Relaxed structures from a DFT study of a free-standing (001) film of 3 cation layers cut from polar orthorhombic (Pca21) Hf0.5Zr0.5O2; polar axis c, Hf and Zr in alternate planes, with 1 × (OH⁻ added on the positive face and H⁺ added on the negative face) per 26 Å² cell

They can include metastable forms, forms that only their symmetry keeps from distorting, and reference structures, such as a clean host or a free molecule. Many lattices were held, and may come from another functional. Learned potentials proposed many of the starting structures, and made any amorphous part.

A film (2 H, 3 Hf, 13 O and 3 Zr atoms), relaxed in r2SCAN+rVV10:
21
Lattice="5.0381 0 0 -0.0016 5.2489 0 0 0 22.3" pbc="T T F"
H 1.398 2.026 6.993
O 2.105 1.35 7.098
O 0.331 3.326 7.722
O 4.415 0.546 8.234
Zr 3.706 2.362 8.34
Hf 1.188 5.09 8.413
O 2.657 3.879 9.33
O 2.196 1.256 9.644
O 4.514 2.098 10.332
O 0.432 4.62 10.334
Hf 3.72 0.238 10.809
Zr 1.308 2.777 10.842
O 2.736 4.004 11.922
O 2.319 1.376 12.107
O 4.707 0.668 12.746
O 0.38 3.309 12.817
Zr 3.589 2.542 13.338
Hf 1.496 5.045 13.264
O 2.669 3.839 14.458
O 2.361 1.149 14.642
H 2.765 0.579 15.307

A film (2 H, 3 Hf, 13 O and 3 Zr atoms), relaxed in r2SCAN+rVV10:
21
Lattice="5.0381 0 0 -0.0016 5.2489 0 0 0 22.2" pbc="T T F"
H 3.589 4.771 7.006
O 2.861 4.107 7.078
O 4.726 0.713 7.685
O 0.61 3.164 8.216
Zr 3.831 2.488 8.343
Hf 1.314 4.995 8.352
O 2.38 1.244 9.297
O 2.823 3.908 9.617
O 4.563 2.005 10.309
O 0.487 4.734 10.296
Hf 3.702 0.171 10.819
Zr 1.29 2.855 10.772
O 2.275 1.353 11.894
O 2.718 4.022 12.077
O 4.657 0.684 12.752
O 0.333 3.317 12.754
Zr 3.518 2.413 13.265
Hf 1.434 5.146 13.279
O 2.358 1.214 14.424
O 2.522 3.792 14.615
H 2.08 3.159 15.194

A film (2 H, 3 Hf, 13 O and 3 Zr atoms), relaxed in r2SCAN+rVV10:
21
Lattice="5.0381 0 0 -0.0016 5.2489 0 0 0 22.3" pbc="T T F"
H 3.584 4.761 7.016
O 2.857 4.102 7.103
O 4.749 0.719 7.745
O 0.648 3.161 8.334
Zr 3.855 2.497 8.403
Hf 1.342 5.006 8.422
O 2.372 1.281 9.373
O 2.877 3.947 9.629
O 4.558 2.002 10.369
O 0.515 4.729 10.375
Zr 1.34 2.805 10.734
Hf 3.742 0.188 10.945
O 2.233 1.353 12.022
O 2.658 3.965 12.024
O 0.264 3.303 12.789
O 4.591 0.641 12.856
Hf 1.393 5.006 13.278
Zr 3.48 2.537 13.371
O 2.546 3.822 14.513
O 2.242 1.142 14.625
H 2.655 0.57 15.284
